Relaxed crystal structures

CeCoSi3 (I4mm), relaxed in r2SCAN:
{"group": "I4mm", "cell": {"a": 4.1, "c": 9.535}, "sites": [["Ce", "2a", 0, 0, 0], ["Co", "2a", 0, 0, 0.3404], ["Si", "2a", 0, 0, 0.5759], ["Si", "4b", 0, 0.5, 0.2408]]}
